Relaxed structures: Pm-3m FeCo(110) on Im-3m W(110)

2 cells of FeCo(110) on 3 of W(110), with [001] along [1-1-1]; the film is strained by −3.3% and −3.3% in the plane and +3.6% along its normal. The learned potential PET-MAD placed the film on the substrate, for up to three pairs of terminations. DFT then relaxed up to 6 Å on each side of the interface, with the rest of the substrate held and the rest of the film rigid, and the same atoms of each slab alone.

The strained slab of Pm-3m FeCo(110) alone (12 Co and 12 Fe atoms), relaxed in r2SCAN+rVV10:
24
Lattice="2.7356 0 0 0 7.7376 0 0 0 24" pbc="T T F"
Fe 0.908 3.21 6.892
Fe 0.908 7.079 6.892
Co 2.276 1.276 7.045
Co 2.276 5.144 7.045
Fe 0.908 1.276 8.96
Co 2.276 3.21 8.971
Fe 0.908 5.144 8.96
Co 2.276 7.079 8.971
Co 2.276 1.276 11.008
Fe 0.908 3.21 11.005
Co 2.276 5.144 11.008
Fe 0.908 7.079 11.005
Fe 0.908 1.276 13.036
Co 2.276 3.21 13.036
Fe 0.908 5.144 13.036
Co 2.276 7.079 13.036
Co 2.276 1.276 15.107
Fe 0.908 3.21 15.107
Co 2.276 5.144 15.107
Fe 0.908 7.079 15.107
Fe 0.908 1.276 17.179
Co 2.276 3.21 17.179
Fe 0.908 5.144 17.179
Co 2.276 7.079 17.179
